Relaxed structures from a DFT study of interstitial Cu at the coherent twin boundary on (111) in GaSb (F-43m)

They can include metastable forms and reference structures, such as a clean host or a free molecule. Learned potentials proposed many of the starting structures, and made any amorphous part.

A guest at one site (CuGa120Sb120, charge +1), relaxed in r2SCAN:
241
Lattice="13.009 -7.5107 0 0 15.0215 0 0 0 35.4334" pbc="T T T"
Sb 6.503 -3.754 2.633
Sb 10.834 -3.754 2.63
Sb 4.337 -0.021 2.617
Sb 8.678 -0.002 2.627
Sb 13.004 0.006 2.63
Sb 2.126 3.78 2.605
Sb 6.524 3.767 2.617
Sb 10.84 3.757 2.633
Sb 4.337 7.515 2.631
Sb 8.669 7.511 2.639
Sb 13.006 7.509 2.631
Sb 2.167 11.27 2.639
Ga 4.312 2.519 3.349
Ga 8.67 -5.006 3.518
Ga 12.995 -5.013 3.511
Ga 6.516 -1.251 3.516
Ga 10.844 -1.253 3.517
Ga 2.163 -1.246 3.524
Ga 8.679 2.495 3.516
Ga 2.167 6.276 3.511
Ga 6.498 6.263 3.524
Ga 10.839 6.259 3.517
Ga -0.001 10.018 3.518
Ga 4.336 10.018 3.517
Sb 4.409 2.462 6.037
Sb 2.187 -1.263 6.187
Sb 6.523 -1.27 6.171
Sb 10.845 -1.254 6.172
Sb 0 2.509 6.167
Sb 8.698 2.497 6.171
Sb 6.523 6.248 6.186
Sb 2.164 6.257 6.167
Sb 10.853 6.257 6.172
Sb 0.014 10.011 6.173
Sb 4.345 10.005 6.172
Sb 8.682 10.004 6.173
Ga 2.164 1.248 7.033
Ga 4.338 5.014 7.033
Ga 4.359 -2.516 7.064
Ga 8.688 -2.517 7.069
Ga 6.546 1.229 7.06
Ga 10.861 1.247 7.069
Ga 0.001 5.008 7.063
Ga 8.696 4.995 7.064
Ga 2.179 8.76 7.069
Ga 6.512 8.759 7.068
Ga 10.849 8.756 7.069
Ga 0.008 12.514 7.068
Cu 3.608 2.923 8.434
Sb 8.677 -2.506 9.74
Sb 12.998 -2.497 9.735
Sb 6.51 1.248 9.746
Sb 10.844 1.249 9.74
Sb 8.706 4.991 9.733
Sb 2.162 8.768 9.741
Sb 6.505 8.763 9.739
Sb 10.832 8.764 9.741
Sb 0 12.516 9.739
Sb 4.367 12.496 9.733
Sb 2.116 1.231 9.795
Sb 4.328 5.063 9.795
Ga 8.668 -5.005 10.64
Ga 6.514 -1.259 10.642
Ga 10.833 -1.249 10.64
Ga 8.682 2.497 10.642
Ga 13.004 2.504 10.64
Ga 6.578 6.268 10.636
Ga 10.853 6.267 10.644
Ga 4.334 9.998 10.644
Ga 2.196 13.699 10.636
Ga 12.967 -4.978 10.658
Ga 2.121 6.279 10.658
Ga 4.372 2.482 10.756
Sb 8.667 -5.004 13.288
Sb 12.991 -5.002 13.301
Sb 6.506 -1.25 13.289
Sb 2.163 -1.247 13.285
Sb 10.836 -1.249 13.289
Sb 8.673 2.502 13.289
Sb 13.004 2.507 13.288
Sb 2.155 6.273 13.301
Sb 6.499 6.262 13.285
Sb 10.835 6.26 13.29
Sb 4.333 10.019 13.29
Sb 4.323 2.512 13.365
Ga 6.501 -3.754 14.176
Ga 10.826 -3.747 14.184
Ga 4.335 -0.018 14.185
Ga 8.671 0.001 14.179
Ga 12.994 0.009 14.184
Ga 2.133 3.776 14.19
Ga 6.52 3.766 14.185
Ga 10.838 3.758 14.176
Ga 4.331 7.517 14.174
Ga 8.669 7.516 14.174
Ga 13 7.512 14.174
Ga 2.162 11.267 14.174
Sb 13.006 -7.509 16.825
Sb 6.5 -3.752 16.827
Sb 10.833 -3.751 16.832
Sb 4.332 0 16.834
Sb 8.67 0.002 16.829
Sb 13.002 0.005 16.832
Sb 2.16 3.761 16.838
Sb 6.503 3.76 16.834
Sb 10.836 3.758 16.827
Sb 4.334 7.513 16.825
Sb 8.667 7.513 16.825
Sb 2.164 11.27 16.825
Ga 10.836 -6.257 17.709
Ga 8.665 -2.5 17.715
Ga 12.999 -2.498 17.718
Ga 2.162 1.253 17.713
Ga 6.502 1.253 17.713
Ga 10.834 1.256 17.715
Ga 4.332 5.012 17.713
Ga 8.671 5.012 17.715
Ga 13.004 5.009 17.711
Ga 2.164 8.766 17.709
Ga 6.5 8.766 17.711
Ga 4.332 12.516 17.715
Sb 10.837 -6.257 20.361
Sb 4.332 -2.502 20.365
Sb 8.667 -2.5 20.366
Sb 13.003 -2.5 20.367
Sb 2.163 1.254 20.364
Sb 6.5 1.255 20.364
Sb 10.836 1.255 20.366
Sb 4.332 5.01 20.364
Sb 8.669 5.011 20.365
Sb 13.005 5.01 20.362
Sb 2.165 8.766 20.361
Sb 6.5 8.765 20.362
Ga 8.668 -5.005 21.245
Ga 13.003 -5.005 21.245
Ga 2.163 -1.25 21.246
Ga 6.499 -1.249 21.247
Ga 10.834 -1.248 21.248
Ga 4.331 2.506 21.245
Ga 8.667 2.507 21.247
Ga 13.005 2.506 21.245
Ga 2.163 6.262 21.245
Ga 6.5 6.262 21.246
Ga 10.837 6.262 21.246
Ga 4.332 10.016 21.246
Sb 8.669 -5.005 23.896
Sb 13.005 -5.005 23.896
Sb 2.164 -1.249 23.896
Sb 6.5 -1.249 23.897
Sb 10.836 -1.249 23.898
Sb 4.332 2.507 23.896
Sb 8.668 2.507 23.897
Sb 13.006 2.507 23.895
Sb 2.164 6.262 23.896
Sb 6.501 6.262 23.896
Sb 10.837 6.262 23.897
Sb 4.332 10.017 23.897
Ga 13.005 -7.508 24.782
Ga 6.5 -3.753 24.782
Ga 10.836 -3.753 24.782
Ga 4.331 0.003 24.782
Ga 8.667 0.003 24.782
Ga 13.004 0.003 24.782
Ga 2.163 3.758 24.782
Ga 6.499 3.758 24.782
Ga 10.837 3.758 24.782
Ga 4.332 7.513 24.782
Ga 8.668 7.513 24.782
Ga 2.164 11.268 24.782
Sb 13.007 -7.508 27.452
Sb 6.502 -3.753 27.453
Sb 10.838 -3.752 27.453
Sb 4.333 0.003 27.453
Sb 8.668 0.004 27.452
Sb 13.006 0.003 27.453
Sb 2.165 3.759 27.453
Sb 6.501 3.759 27.453
Sb 10.839 3.758 27.453
Sb 4.334 7.513 27.452
Sb 8.67 7.514 27.453
Sb 2.166 11.269 27.453
Ga 8.671 -5.004 28.338
Ga 13.006 -5.004 28.337
Ga 2.166 -1.249 28.337
Ga 6.502 -1.249 28.337
Ga 10.837 -1.248 28.335
Ga 4.334 2.507 28.337
Ga 8.671 2.507 28.337
Ga 13.007 2.507 28.338
Ga 2.166 6.263 28.337
Ga 6.503 6.263 28.337
Ga 10.84 6.262 28.337
Ga 4.334 10.017 28.337
Sb 8.67 -5.006 30.99
Sb 13.005 -5.005 30.99
Sb 2.165 -1.251 30.989
Sb 6.501 -1.25 30.989
Sb 10.835 -1.248 30.986
Sb 4.333 2.506 30.989
Sb 8.67 2.506 30.989
Sb 13.007 2.506 30.99
Sb 2.165 6.262 30.99
Sb 6.502 6.262 30.989
Sb 10.84 6.262 30.989
Sb 4.334 10.014 30.989
Ga 10.838 -6.257 31.872
Ga 4.334 -2.504 31.865
Ga 8.67 -2.502 31.868
Ga 13.003 -2.499 31.861
Ga 2.165 1.253 31.866
Ga 6.503 1.254 31.866
Ga 10.839 1.255 31.868
Ga 4.334 5.01 31.866
Ga 8.672 5.011 31.865
Ga 13.007 5.009 31.87
Ga 2.166 8.766 31.872
Ga 6.503 8.765 31.87
Sb 8.67 -2.503 34.525
Sb 12.999 -2.497 34.516
Sb 2.165 1.252 34.522
Sb 6.505 1.252 34.523
Sb 10.839 1.254 34.525
Sb 4.335 5.011 34.522
Sb 8.677 5.012 34.521
Sb 13.008 5.008 34.527
Sb 2.167 8.766 34.53
Sb 6.504 8.764 34.527
Sb 10.838 8.763 34.53
Sb 4.335 12.513 34.521
Ga 6.504 -3.754 35.408
Ga 10.838 -3.754 35.406
Ga -0.001 0 35.406
Ga 4.336 -0.005 35.391
Ga 8.674 0.001 35.403
Ga 2.159 3.762 35.381
Ga 6.509 3.76 35.391
Ga 10.84 3.757 35.408
Ga -0.001 7.514 35.406
Ga 4.336 7.513 35.406
Ga 8.669 7.512 35.413
Ga 2.167 11.27 35.412

A guest at one site (CuGa120Sb120, charge +1), relaxed in r2SCAN:
241
Lattice="13.009 -7.5107 0 0 15.0215 0 0 0 35.4334" pbc="T T T"
Ga 10.817 -3.774 -0.002
Ga 2.14 11.255 -0.002
Cu 3.302 1.907 1.295
Sb 10.821 -3.76 2.649
Sb 8.708 0.018 2.631
Sb 13.006 -0.002 2.642
Sb 6.509 3.758 2.645
Sb 10.838 3.758 2.644
Sb 4.37 7.533 2.631
Sb 8.673 7.507 2.644
Sb 13.004 7.508 2.646
Sb 2.154 11.252 2.649
Sb 6.501 11.264 2.642
Sb 4.352 -0.07 2.691
Sb 2.115 3.804 2.691
Ga 10.851 -1.261 3.544
Ga 8.678 2.511 3.544
Ga 12.996 2.498 3.542
Ga 6.514 6.26 3.544
Ga 10.836 6.256 3.54
Ga 4.333 10.028 3.544
Ga 8.661 10.006 3.542
Ga 12.97 -5.023 3.552
Ga 6.6 -1.269 3.551
Ga 4.357 2.516 3.579
Ga 2.201 6.351 3.551
Ga 2.135 13.744 3.552
Sb 12.989 -5.013 6.197
Sb 6.498 -1.256 6.195
Sb 10.831 -1.255 6.19
Sb 4.314 2.491 6.213
Sb 8.667 2.502 6.19
Sb 12.997 2.497 6.19
Sb 2.161 6.256 6.195
Sb 6.5 6.255 6.19
Sb 10.833 6.255 6.189
Sb 4.328 10.008 6.19
Sb 8.66 10.008 6.19
Sb 2.153 13.756 6.197
Ga 8.668 -2.513 7.084
Ga 12.997 -2.507 7.08
Ga 2.139 1.235 7.086
Ga 6.503 1.248 7.079
Ga 10.832 1.247 7.084
Ga 4.332 5.008 7.079
Ga 8.667 5.004 7.083
Ga 12.994 4.997 7.087
Ga 2.158 8.763 7.084
Ga 6.496 8.758 7.084
Ga 10.824 8.755 7.087
Ga 4.327 12.509 7.08
Sb 13.003 -2.507 9.748
Sb 6.497 1.249 9.748
Sb 4.33 5.002 9.748
Sb 8.666 5.004 9.75
Sb 4.33 12.515 9.748
Sb 8.666 -2.508 9.751
Sb 2.158 1.246 9.752
Sb 10.832 1.247 9.751
Sb 13 5.002 9.753
Sb 2.16 8.759 9.751
Sb 6.496 8.758 9.75
Sb 10.831 8.758 9.753
Ga 12.999 -5.01 10.637
Ga 6.497 -1.255 10.636
Ga 10.834 -1.256 10.637
Ga 4.327 2.499 10.637
Ga 8.664 2.5 10.637
Ga 13 2.498 10.639
Ga 2.161 6.255 10.636
Ga 6.497 6.254 10.637
Ga 10.832 6.254 10.64
Ga 4.328 10.011 10.637
Ga 8.663 10.01 10.639
Ga 2.16 13.763 10.637
Sb 13.002 -5.01 13.286
Sb 6.498 -1.254 13.285
Sb 10.835 -1.255 13.286
Sb 4.33 2.5 13.285
Sb 8.666 2.501 13.286
Sb 13.003 2.5 13.287
Sb 2.163 6.256 13.285
Sb 6.498 6.256 13.286
Sb 10.834 6.256 13.288
Sb 4.33 10.012 13.286
Sb 8.666 10.011 13.287
Sb 2.162 13.766 13.286
Ga 10.834 -3.759 14.169
Ga 4.33 -0.003 14.168
Ga 8.666 -0.003 14.167
Ga 13.003 -0.004 14.168
Ga 2.161 3.752 14.168
Ga 6.498 3.752 14.168
Ga 10.834 3.752 14.169
Ga 4.33 7.508 14.167
Ga 8.666 7.507 14.169
Ga 13.003 7.508 14.168
Ga 2.161 11.263 14.169
Ga 6.497 11.264 14.168
Sb 10.836 -3.758 16.821
Sb 4.331 -0.002 16.82
Sb 8.668 -0.002 16.82
Sb 13.004 -0.003 16.82
Sb 2.163 3.753 16.82
Sb 6.499 3.753 16.821
Sb 10.836 3.753 16.821
Sb 4.331 7.509 16.82
Sb 8.667 7.508 16.821
Sb 13.004 7.509 16.821
Sb 2.163 11.264 16.821
Sb 6.499 11.264 16.82
Ga 8.667 -2.506 17.702
Ga 13.004 -2.506 17.703
Ga 2.163 1.249 17.702
Ga 6.499 1.249 17.702
Ga 10.836 1.249 17.702
Ga 4.331 5.005 17.702
Ga 8.667 5.005 17.702
Ga 13.003 5.005 17.702
Ga 2.163 8.76 17.702
Ga 6.499 8.761 17.702
Ga 10.835 8.76 17.702
Ga 4.331 12.516 17.703
Sb 8.669 -2.505 20.356
Sb 13.005 -2.505 20.357
Sb 10.838 1.25 20.356
Sb 2.164 1.25 20.356
Sb 6.501 1.25 20.356
Sb 4.332 5.006 20.356
Sb 8.669 5.005 20.356
Sb 13.005 5.006 20.356
Sb 2.165 8.761 20.356
Sb 6.501 8.762 20.356
Sb 10.837 8.761 20.356
Sb 4.332 12.516 20.357
Ga 13.005 -5.009 21.236
Ga 6.5 -1.254 21.237
Ga 10.837 -1.254 21.237
Ga 4.332 2.502 21.237
Ga 8.669 2.501 21.236
Ga 13.005 2.502 21.237
Ga 2.164 6.257 21.237
Ga 6.5 6.258 21.236
Ga 10.836 6.257 21.236
Ga 4.332 10.013 21.237
Ga 8.668 10.013 21.237
Ga 2.164 13.768 21.236
Sb 13.006 -5.008 23.89
Sb 6.502 -1.253 23.891
Sb 10.838 -1.252 23.891
Sb 4.334 2.503 23.891
Sb 8.671 2.502 23.889
Sb 13.007 2.503 23.891
Sb 2.165 6.258 23.891
Sb 6.502 6.26 23.889
Sb 10.838 6.258 23.89
Sb 4.334 10.013 23.891
Sb 8.67 10.014 23.891
Sb 2.165 13.769 23.89
Ga 10.838 -3.756 24.774
Ga 4.333 -0.001 24.774
Ga 8.669 -0.002 24.776
Ga 13.006 -0.001 24.775
Ga 2.165 3.754 24.774
Ga 6.504 3.756 24.77
Ga 10.838 3.754 24.775
Ga 4.333 7.51 24.776
Ga 8.67 7.51 24.775
Ga 13.005 7.509 24.774
Ga 2.165 11.265 24.774
Ga 6.501 11.265 24.775
Sb 6.504 -3.756 27.45
Sb 10.84 -3.754 27.449
Sb 4.336 -0.001 27.449
Sb 2.167 3.756 27.449
Sb 6.51 3.759 27.444
Sb 10.84 3.755 27.449
Sb -0.001 7.512 27.45
Sb 8.671 7.511 27.449
Sb 13.006 7.509 27.449
Sb 2.168 11.266 27.449
Sb 8.672 -0.001 27.451
Sb 4.335 7.512 27.451
Ga 8.674 -5.007 28.333
Ga 2.167 -1.252 28.329
Ga 6.505 -1.253 28.333
Ga 10.842 -1.252 28.335
Ga -0.001 2.503 28.329
Ga 4.342 2.507 28.318
Ga 8.674 2.503 28.333
Ga 2.167 6.26 28.333
Ga 6.504 6.261 28.333
Ga 10.838 6.258 28.333
Ga 0.001 10.016 28.333
Ga 4.337 10.016 28.335
Sb 8.676 -5.006 30.987
Sb 13.001 -5.005 30.987
Sb 6.506 -1.256 30.989
Sb 10.841 -1.25 30.99
Sb 4.369 2.523 30.973
Sb 8.679 2.504 30.988
Sb 2.166 6.263 30.989
Sb 6.507 6.265 30.988
Sb 10.835 6.256 30.988
Sb 0.002 10.017 30.987
Sb 4.337 10.014 30.99
Sb 2.166 13.762 30.987
Ga 2.198 1.269 31.782
Ga 4.338 -2.502 31.869
Ga 8.676 -2.505 31.871
Ga 6.517 1.245 31.867
Ga 10.847 1.254 31.87
Ga 0.002 5.008 31.869
Ga 4.337 5.022 31.867
Ga 8.668 5.005 31.875
Ga 13.001 5.008 31.873
Ga 2.168 8.766 31.871
Ga 6.509 8.767 31.87
Ga 10.837 8.755 31.873
Sb 8.665 -2.508 34.528
Sb 12.971 -2.507 34.531
Sb 2.116 1.222 34.473
Sb 6.51 1.249 34.527
Sb 10.84 1.248 34.526
Sb 4.337 5.014 34.527
Sb 8.662 5.001 34.532
Sb 12.991 4.995 34.53
Sb 2.161 8.758 34.528
Sb 6.501 8.764 34.526
Sb 10.821 8.753 34.53
Sb 4.314 12.486 34.531
Ga 4.36 -0.042 35.392
Ga 8.679 -0.008 35.411
Ga 13.007 -0.001 35.422
Ga 10.826 3.746 35.423
Ga 2.144 3.797 35.392
Ga 6.497 3.751 35.422
Ga 4.333 7.52 35.411
Ga 8.657 7.503 35.423
Ga 12.97 7.488 35.429
Ga 6.503 11.265 35.421

A guest at one site (CuGa120Sb120, charge +1), relaxed in r2SCAN:
241
Lattice="13.009 -7.5107 0 0 15.0215 0 0 0 35.4334" pbc="T T T"
Sb 10.834 -3.758 2.632
Sb 4.331 -0.004 2.633
Sb 8.667 -0.003 2.633
Sb 13.003 -0.003 2.633
Sb 2.162 3.752 2.633
Sb 6.499 3.752 2.633
Sb 10.836 3.752 2.633
Sb 4.331 7.508 2.633
Sb 8.667 7.508 2.633
Sb 13.003 7.508 2.633
Sb 2.162 11.261 2.632
Sb 6.499 11.263 2.633
Ga 13.002 -5.009 3.51
Ga 6.5 -1.255 3.512
Ga 10.836 -1.255 3.513
Ga 4.331 2.5 3.512
Ga 8.667 2.501 3.512
Ga 13.004 2.5 3.513
Ga 2.163 6.256 3.512
Ga 6.5 6.256 3.512
Ga 10.836 6.256 3.512
Ga 4.331 10.011 3.513
Ga 8.667 10.012 3.513
Ga 2.163 13.765 3.51
Sb 12.998 -5.009 6.165
Sb 6.499 -1.256 6.168
Sb 10.834 -1.256 6.169
Sb 4.329 2.499 6.168
Sb 8.667 2.501 6.168
Sb 13.002 2.499 6.169
Sb 2.162 6.256 6.168
Sb 6.499 6.255 6.168
Sb 10.835 6.256 6.168
Sb 4.329 10.01 6.169
Sb 8.665 10.011 6.169
Sb 2.161 13.761 6.165
Ga 2.157 1.245 7.037
Ga 6.5 1.248 7.049
Ga 4.331 5.005 7.049
Ga 8.667 -2.507 7.054
Ga 13.004 -2.506 7.052
Ga 10.834 1.248 7.052
Ga 8.668 5.005 7.053
Ga 13.002 5.002 7.052
Ga 2.162 8.759 7.054
Ga 6.498 8.759 7.052
Ga 10.833 8.759 7.052
Ga 4.332 12.515 7.052
Sb 8.664 -2.51 9.731
Sb 12.999 -2.505 9.729
Sb 2.126 1.227 9.714
Sb 6.503 1.245 9.728
Sb 10.828 1.245 9.727
Sb 4.33 5.009 9.728
Sb 8.67 5.006 9.728
Sb 12.997 4.996 9.728
Sb 2.158 8.758 9.731
Sb 6.493 8.755 9.727
Sb 10.826 8.758 9.728
Sb 4.33 12.51 9.729
Ga 4.297 2.481 10.528
Ga 12.987 -5.006 10.611
Ga 6.494 -1.258 10.613
Ga 10.829 -1.255 10.616
Ga 8.667 2.506 10.618
Ga 12.995 2.494 10.615
Ga 2.158 6.253 10.613
Ga 6.504 6.253 10.618
Ga 10.837 6.257 10.618
Ga 4.327 10.006 10.616
Ga 8.657 10.008 10.615
Ga 2.158 13.75 10.611
Sb 4.381 2.529 13.214
Sb 12.994 -5.01 13.268
Sb 6.535 -1.253 13.272
Sb 10.84 -1.252 13.269
Sb 8.684 2.508 13.271
Sb 13.005 2.497 13.268
Sb 2.182 6.286 13.272
Sb 6.515 6.267 13.271
Sb 10.842 6.26 13.273
Sb 4.335 10.014 13.269
Sb 8.665 10.014 13.268
Sb 2.159 13.758 13.268
Ga 4.352 -0.046 14.132
Ga 2.137 3.792 14.132
Ga 10.826 -3.752 14.152
Ga 8.689 0.014 14.171
Ga 13.003 -0.004 14.162
Ga 6.536 3.773 14.17
Ga 10.848 3.758 14.164
Ga 4.357 7.518 14.171
Ga 8.679 7.515 14.164
Ga 13.007 7.51 14.162
Ga 2.163 11.252 14.152
Ga 6.498 11.262 14.162
Cu 3.189 1.842 15.467
Sb 10.797 -3.778 16.805
Sb 8.684 0 16.823
Sb 13.004 -0.003 16.816
Sb 6.501 3.753 16.82
Sb 10.832 3.754 16.817
Sb 4.342 7.521 16.823
Sb 8.667 7.504 16.817
Sb 12.996 7.503 16.818
Sb 2.127 11.24 16.805
Sb 6.499 11.263 16.816
Sb 4.381 -0.053 16.864
Sb 2.145 3.821 16.865
Ga 8.654 -2.499 17.718
Ga 12.905 -2.491 17.725
Ga 6.535 1.263 17.726
Ga 10.844 1.256 17.716
Ga 4.361 5.028 17.726
Ga 8.67 5.006 17.715
Ga 12.991 5.002 17.718
Ga 2.163 8.745 17.718
Ga 6.509 8.763 17.716
Ga 10.827 8.75 17.718
Ga 4.295 12.422 17.724
Ga 2.138 1.235 17.752
Sb 8.674 -2.505 20.366
Sb 13.007 -2.504 20.371
Sb 2.182 1.26 20.388
Sb 6.515 1.252 20.374
Sb 10.844 1.254 20.366
Sb 4.342 5.016 20.374
Sb 8.672 5.007 20.365
Sb 13.005 5.006 20.366
Sb 2.168 8.764 20.366
Sb 6.508 8.764 20.366
Sb 10.838 8.759 20.366
Sb 4.335 12.517 20.371
Ga 8.673 -5.007 21.255
Ga 13.001 -5.009 21.25
Ga 6.508 -1.254 21.251
Ga 10.837 -1.248 21.254
Ga 4.356 2.515 21.258
Ga 8.68 2.507 21.258
Ga 2.168 6.263 21.251
Ga 6.511 6.264 21.258
Ga 10.838 6.257 21.254
Ga 0 10.014 21.255
Ga 4.338 10.009 21.254
Ga 2.163 13.764 21.251
Sb 8.673 -5.008 23.903
Sb 2.166 -1.251 23.9
Sb 6.502 -1.254 23.9
Sb 10.839 -1.252 23.903
Sb 0 2.501 23.9
Sb 4.337 2.504 23.905
Sb 8.673 2.503 23.905
Sb 2.165 6.258 23.9
Sb 6.505 6.26 23.905
Sb 10.838 6.257 23.903
Sb -0.001 10.015 23.903
Sb 4.335 10.013 23.903
Ga 10.84 -3.756 24.79
Ga 4.334 -0.001 24.79
Ga 8.67 -0.001 24.79
Ga 13.007 0 24.79
Ga 2.166 3.754 24.789
Ga 6.505 3.756 24.793
Ga 10.84 3.754 24.793
Ga 4.334 7.509 24.79
Ga 8.672 7.511 24.793
Ga 13.005 7.509 24.79
Ga 2.167 11.266 24.79
Ga 6.503 11.264 24.79
Sb 10.84 -3.757 27.458
Sb 4.334 -0.001 27.458
Sb 8.67 -0.001 27.458
Sb 13.007 -0.001 27.459
Sb 2.166 3.754 27.458
Sb 6.503 3.755 27.461
Sb 10.84 3.755 27.461
Sb 4.334 7.51 27.458
Sb 8.671 7.51 27.461
Sb 13.007 7.51 27.459
Sb 2.167 11.266 27.458
Sb 6.503 11.265 27.459
Ga 8.672 -5.007 28.346
Ga 2.167 -1.252 28.345
Ga 6.503 -1.253 28.345
Ga 10.84 -1.253 28.345
Ga -0.001 2.503 28.345
Ga 4.335 2.503 28.345
Ga 8.672 2.502 28.346
Ga 2.167 6.258 28.345
Ga 6.503 6.259 28.346
Ga 10.84 6.258 28.346
Ga -0.001 10.014 28.346
Ga 4.335 10.014 28.345
Sb 13.006 -5.009 30.995
Sb 6.501 -1.254 30.995
Sb 10.837 -1.254 30.995
Sb 4.333 2.502 30.995
Sb 8.669 2.501 30.995
Sb 13.006 2.501 30.995
Sb 2.165 6.257 30.995
Sb 6.501 6.257 30.996
Sb 10.837 6.257 30.996
Sb 4.333 10.012 30.995
Sb 8.669 10.013 30.995
Sb 2.165 13.768 30.995
Ga 8.669 -2.505 31.876
Ga 13.006 -2.505 31.876
Ga 10.838 1.25 31.876
Ga 2.165 1.25 31.876
Ga 6.501 1.25 31.876
Ga 4.333 5.005 31.876
Ga 8.669 5.005 31.876
Ga 13.006 5.005 31.876
Ga 2.165 8.76 31.876
Ga 6.501 8.761 31.876
Ga 10.838 8.761 31.876
Ga 4.333 12.516 31.876
Sb 8.668 -2.506 34.53
Sb 13.004 -2.506 34.53
Sb 2.164 1.249 34.53
Sb 6.5 1.249 34.53
Sb 10.836 1.249 34.53
Sb 4.332 5.005 34.53
Sb 8.668 5.005 34.53
Sb 13.005 5.004 34.53
Sb 2.164 8.759 34.53
Sb 6.5 8.76 34.53
Sb 10.836 8.76 34.53
Sb 4.332 12.515 34.53
Ga 10.836 -3.757 35.41
Ga 4.332 -0.002 35.411
Ga 8.669 -0.002 35.411
Ga 13.005 -0.003 35.411
Ga 2.164 3.753 35.411
Ga 6.5 3.753 35.411
Ga 10.837 3.753 35.411
Ga 4.332 7.508 35.411
Ga 8.669 7.509 35.411
Ga 13.005 7.508 35.411
Ga 2.164 11.263 35.41
Ga 6.5 11.264 35.411
